Relaxed structures from a DFT study of Ta(NH2)F adsorbed on N-terminated ε-TaN(10-11)

They can include metastable forms and reference structures, such as a clean host or a free molecule. Learned potentials proposed many of the starting structures, and made any amorphous part.

A slab (FH2N49Ta49), relaxed in rev-vdW-DF2 with the first 56 atoms held:
101
Lattice="10.7408 0 0 0 10.4199 0 0 0 25" pbc="T T F"
N 3.712 1.023 6
N 9.083 3.628 6
N 3.712 6.233 6
N 9.083 8.838 6
Ta 5.541 0 6.553
Ta 0.17 2.605 6.553
Ta 5.541 5.21 6.553
Ta 0.17 7.815 6.553
Ta 2.224 0 6.961
N 7.594 0.559 6.961
Ta 7.594 2.605 6.961
N 2.224 3.164 6.961
Ta 2.224 5.21 6.961
N 7.594 5.769 6.961
Ta 7.594 7.815 6.961
N 2.224 8.374 6.961
Ta 9.648 0 7.369
Ta 4.277 2.605 7.369
Ta 9.648 5.21 7.369
Ta 4.277 7.815 7.369
N 0.735 1.023 7.922
N 6.106 3.628 7.922
N 0.735 6.233 7.922
N 6.106 8.838 7.922
N 5.292 1.023 8.447
N 10.662 3.628 8.447
N 5.292 6.233 8.447
N 10.662 8.838 8.447
Ta 7.12 0 9
Ta 1.75 2.605 9
Ta 7.12 5.21 9
Ta 1.75 7.815 9
Ta 3.803 0 9.408
N 9.174 0.559 9.408
Ta 9.174 2.605 9.408
N 3.803 3.164 9.408
Ta 3.803 5.21 9.408
N 9.174 5.769 9.408
Ta 9.174 7.815 9.408
N 3.803 8.374 9.408
Ta 0.486 0 9.816
Ta 5.857 2.605 9.816
Ta 0.486 5.21 9.816
Ta 5.857 7.815 9.816
N 2.315 1.023 10.369
N 7.685 3.628 10.369
N 2.315 6.233 10.369
N 7.685 8.838 10.369
N 6.872 1.023 10.894
N 1.501 3.628 10.894
N 6.872 6.233 10.894
N 1.501 8.838 10.894
Ta 8.7 0 11.447
Ta 3.33 2.605 11.447
Ta 8.7 5.21 11.447
Ta 3.33 7.815 11.447
N 0.009 0.548 11.847
N 5.393 3.169 11.834
Ta 0.026 7.79 11.85
Ta 0.015 2.591 11.85
Ta 5.389 5.201 11.854
N 0.011 5.751 11.86
N 5.386 8.376 11.858
Ta 5.393 10.416 11.862
Ta 7.444 2.594 12.28
Ta 2.066 5.216 12.267
Ta 7.445 7.817 12.268
Ta 2.059 10.411 12.262
N 3.881 1.019 12.785
N 9.267 3.618 12.809
N 3.903 6.234 12.806
N 9.286 8.826 12.788
N 3.03 3.617 13.34
N 8.408 6.208 13.335
N 3.051 8.826 13.342
N 8.429 0.982 13.354
Ta 4.901 2.635 13.871
Ta 10.358 5.197 13.938
Ta 4.976 7.848 13.939
Ta 10.356 10.408 13.921
N 1.625 0.551 14.336
Ta 1.487 2.574 14.252
N 6.97 3.18 14.322
Ta 6.862 5.23 14.277
N 1.637 5.798 14.32
Ta 1.507 7.809 14.27
N 7.026 8.408 14.332
Ta 6.899 10.416 14.307
Ta 3.706 0.056 14.59
Ta 3.731 5.255 14.607
Ta 9.103 7.839 14.597
Ta 9.076 2.559 14.698
N 0.048 3.57 15.134
N 5.387 6.226 15.149
N 0.01 8.777 15.165
N 5.354 1.045 15.292
Ta 6.401 2.434 16.234
N 8.453 2.837 16.761
H 8.709 3.771 17.106
H 8.856 2.147 17.402
F 5.786 2.368 18.035

A slab (FH2N49Ta49), relaxed in rev-vdW-DF2 with the first 56 atoms held:
101
Lattice="10.7408 0 0 0 10.4199 0 0 0 25" pbc="T T F"
N 3.712 1.023 6
N 9.083 3.628 6
N 3.712 6.233 6
N 9.083 8.838 6
Ta 5.541 0 6.553
Ta 0.17 2.605 6.553
Ta 5.541 5.21 6.553
Ta 0.17 7.815 6.553
Ta 2.224 0 6.961
N 7.594 0.559 6.961
Ta 7.594 2.605 6.961
N 2.224 3.164 6.961
Ta 2.224 5.21 6.961
N 7.594 5.769 6.961
Ta 7.594 7.815 6.961
N 2.224 8.374 6.961
Ta 9.648 0 7.369
Ta 4.277 2.605 7.369
Ta 9.648 5.21 7.369
Ta 4.277 7.815 7.369
N 0.735 1.023 7.922
N 6.106 3.628 7.922
N 0.735 6.233 7.922
N 6.106 8.838 7.922
N 5.292 1.023 8.447
N 10.662 3.628 8.447
N 5.292 6.233 8.447
N 10.662 8.838 8.447
Ta 7.12 0 9
Ta 1.75 2.605 9
Ta 7.12 5.21 9
Ta 1.75 7.815 9
Ta 3.803 0 9.408
N 9.174 0.559 9.408
Ta 9.174 2.605 9.408
N 3.803 3.164 9.408
Ta 3.803 5.21 9.408
N 9.174 5.769 9.408
Ta 9.174 7.815 9.408
N 3.803 8.374 9.408
Ta 0.486 0 9.816
Ta 5.857 2.605 9.816
Ta 0.486 5.21 9.816
Ta 5.857 7.815 9.816
N 2.315 1.023 10.369
N 7.685 3.628 10.369
N 2.315 6.233 10.369
N 7.685 8.838 10.369
N 6.872 1.023 10.894
N 1.501 3.628 10.894
N 6.872 6.233 10.894
N 1.501 8.838 10.894
Ta 8.7 0 11.447
Ta 3.33 2.605 11.447
Ta 8.7 5.21 11.447
Ta 3.33 7.815 11.447
N 0.021 0.575 11.834
Ta 0.014 2.608 11.847
Ta 5.398 5.182 11.85
N 5.378 3.146 11.864
N 0.015 5.77 11.855
Ta 0.025 7.811 11.86
N 5.386 8.365 11.852
Ta 5.385 10.409 11.856
Ta 7.427 2.606 12.269
Ta 2.071 5.203 12.271
Ta 7.443 7.81 12.271
Ta 2.075 10.414 12.257
N 3.895 1.02 12.794
N 9.264 3.631 12.805
N 3.917 6.213 12.789
N 9.272 8.848 12.791
N 8.398 1.014 13.335
N 3.015 3.584 13.35
N 3.076 8.783 13.332
N 8.432 6.224 13.355
Ta 10.289 0.07 13.874
Ta 4.963 2.579 13.947
Ta 10.359 5.24 13.938
Ta 5.005 7.789 13.919
N 1.608 0.562 14.227
N 6.989 3.184 14.321
Ta 6.881 5.194 14.264
N 1.661 5.804 14.333
Ta 1.535 7.816 14.283
N 7.027 8.391 14.335
Ta 6.854 10.401 14.279
Ta 1.533 2.614 14.422
Ta 9.086 2.652 14.602
Ta 3.732 5.227 14.595
Ta 9.139 7.904 14.592
Ta 3.693 10.351 14.662
N 5.359 0.932 15.166
N 10.688 3.65 15.171
N 5.388 6.166 15.154
N 0.054 8.92 15.291
Ta 1.293 10.31 16.219
N 1.584 1.984 16.596
H 2.486 2.17 17.048
H 0.852 2.495 17.099
F 1.417 9.604 17.978

A slab (FH2N49Ta49), relaxed in rev-vdW-DF2 with the first 56 atoms held:
101
Lattice="10.7408 0 0 0 10.4199 0 0 0 25" pbc="T T F"
N 3.712 1.023 6
N 9.083 3.628 6
N 3.712 6.233 6
N 9.083 8.838 6
Ta 5.541 0 6.553
Ta 0.17 2.605 6.553
Ta 5.541 5.21 6.553
Ta 0.17 7.815 6.553
Ta 2.224 0 6.961
N 7.594 0.559 6.961
Ta 7.594 2.605 6.961
N 2.224 3.164 6.961
Ta 2.224 5.21 6.961
N 7.594 5.769 6.961
Ta 7.594 7.815 6.961
N 2.224 8.374 6.961
Ta 9.648 0 7.369
Ta 4.277 2.605 7.369
Ta 9.648 5.21 7.369
Ta 4.277 7.815 7.369
N 0.735 1.023 7.922
N 6.106 3.628 7.922
N 0.735 6.233 7.922
N 6.106 8.838 7.922
N 5.292 1.023 8.447
N 10.662 3.628 8.447
N 5.292 6.233 8.447
N 10.662 8.838 8.447
Ta 7.12 0 9
Ta 1.75 2.605 9
Ta 7.12 5.21 9
Ta 1.75 7.815 9
Ta 3.803 0 9.408
N 9.174 0.559 9.408
Ta 9.174 2.605 9.408
N 3.803 3.164 9.408
Ta 3.803 5.21 9.408
N 9.174 5.769 9.408
Ta 9.174 7.815 9.408
N 3.803 8.374 9.408
Ta 0.486 0 9.816
Ta 5.857 2.605 9.816
Ta 0.486 5.21 9.816
Ta 5.857 7.815 9.816
N 2.315 1.023 10.369
N 7.685 3.628 10.369
N 2.315 6.233 10.369
N 7.685 8.838 10.369
N 6.872 1.023 10.894
N 1.501 3.628 10.894
N 6.872 6.233 10.894
N 1.501 8.838 10.894
Ta 8.7 0 11.447
Ta 3.33 2.605 11.447
Ta 8.7 5.21 11.447
Ta 3.33 7.815 11.447
Ta 0.029 7.789 11.848
N 0.014 0.552 11.851
Ta 0.009 2.596 11.859
N 5.374 3.166 11.857
Ta 5.387 5.203 11.853
N 0.016 5.751 11.862
N 5.384 8.367 11.856
Ta 5.402 10.406 11.859
Ta 7.42 2.603 12.284
Ta 2.068 5.211 12.264
Ta 7.443 7.815 12.262
Ta 2.071 10.418 12.262
N 3.913 1.027 12.799
N 9.248 3.63 12.804
N 3.895 6.234 12.784
N 9.289 8.82 12.784
N 8.44 0.981 13.33
N 8.428 6.222 13.319
N 3.055 8.828 13.329
N 3.018 3.61 13.388
Ta 4.905 2.625 13.912
Ta 10.347 5.183 13.933
Ta 4.962 7.826 13.937
Ta 10.364 10.386 13.923
N 1.643 0.546 14.329
Ta 1.468 2.553 14.264
Ta 6.879 5.284 14.261
N 1.606 5.798 14.322
Ta 1.524 7.814 14.27
N 7.028 8.359 14.339
Ta 6.94 10.376 14.308
N 6.937 3.236 14.37
Ta 3.75 0.027 14.588
Ta 3.647 5.301 14.632
Ta 9.099 7.843 14.595
Ta 9.072 2.541 14.663
N 0.003 3.537 15.16
N 5.384 6.208 15.154
N 0.019 8.771 15.162
N 5.396 1.008 15.31
N 4.462 3.686 15.912
Ta 6.725 2.229 16.189
H 3.829 3.125 16.491
H 5.107 4.211 16.529
F 6.975 2.237 18.07
